Relaxed structures from a DFT study of the etch step HCl(g) → Cl (on 2 Zn) + H (on 1 O) (HCl splitting its H-Cl bond, starting over In and O) on bare amorphous InGaZnO4

They can include metastable forms and reference structures, such as a clean host or a free molecule. Learned potentials proposed many of the starting structures, and made any amorphous part.

A slab (ClGa12H7In12O51Zn12), relaxed in r2SCAN+rVV10 with the first 49 atoms held:
95
Lattice="10.829 0 0 0.3179 10.7511 0 0 0 27.5" pbc="T T F"
H 6.159 1.301 6.038
H 9.985 6.903 6
O 6.706 1.677 6.732
H 1.831 8.44 6.737
O 10.09 6.826 6.95
O 8.868 9.608 7.05
H 6.772 5.285 7.134
O 2.513 8.651 7.381
H 3.297 10.146 7.561
Zn 3.717 7.121 7.902
Zn 6.086 3.032 8.03
O 6.423 4.947 7.963
O 2.601 5.678 8.016
In 7.698 0.346 8.124
Zn 0.766 6.134 8.088
Ga 9.493 8.29 8.071
O 3.888 10.652 8.162
O 5.386 7.717 8.442
O 4.489 2.702 9.114
O 0.259 7.92 9.051
O 1.716 3.176 9.243
Zn 1.709 9.127 9.236
Ga 4.83 9.322 9.173
O 7.258 2.042 9.269
In 2.622 1.39 9.402
H 9.552 5.044 9.396
O 10.501 5.272 9.447
O 6.345 10.305 9.376
O 8.415 7.617 9.45
In 3.377 4.463 9.578
In 6.727 6.307 9.645
O 9.246 10.389 9.787
O 0.994 0.127 9.881
O 3.435 8.629 10.243
In 5.629 1.426 10.6
O 8.09 4.944 10.619
O 4.987 5.459 10.582
Ga 10.218 0.599 10.681
O 9.913 2.411 10.734
Zn 8.079 2.971 10.749
In 10.23 7.105 10.838
In 7.68 9.351 10.783
In 0.573 3.853 10.89
O 3.678 0.929 11.12
O 2.184 5.177 11.183
Zn 4.381 7.154 11.381
O 6.287 7.765 11.385
O 6.467 2.804 11.964
Zn 2.419 8.977 11.968
O 6.57 0.069 12.003
O 0.622 8.398 11.991
Zn 5.713 4.573 12.249
O 10.426 5.52 12.195
O 8.844 8.3 12.171
O 1.51 2.422 12.278
Ga 8.696 4.992 12.424
O 9.976 0.28 12.531
Ga 2.895 1.236 12.823
O 3.241 7.289 12.908
Ga 7.153 7.515 13.111
Ga 10.239 9.239 13.089
In 2.347 5.395 13.228
O 7.155 5.659 13.163
O 8.991 3.384 13.283
O 2.972 10.202 13.308
In 10.688 2.072 13.54
O 4.28 4.608 13.596
In 6.424 1.147 13.682
O 4.372 1.679 13.905
O 5.859 8.4 14.242
Zn 3.963 8.469 14.305
O 8.42 7.797 14.534
O 1.509 1.484 14.731
Ga 4.747 3.296 14.734
O 1.217 4.549 14.729
O 10.729 9.576 14.87
O 6.56 2.866 14.997
Ga 8.325 3.369 15.04
Zn 2.092 10.411 15.154
O 7.546 10.623 15.221
Zn 9.107 0.128 15.414
O 9.501 1.964 15.382
Ga 7.123 8.857 15.53
O 2.598 8.636 15.631
O 8.937 4.916 15.823
Zn 0.886 8.04 15.778
Ga 10.868 5.004 16.105
Ga 8.685 6.777 16.074
In 1.785 2.672 16.389
O 3.846 3.392 16.357
O 10.537 6.804 16.422
O 7.504 7.824 16.979
H 4.342 2.969 17.069
O 0.594 3.903 17.387
Cl 2.337 0.587 17.556
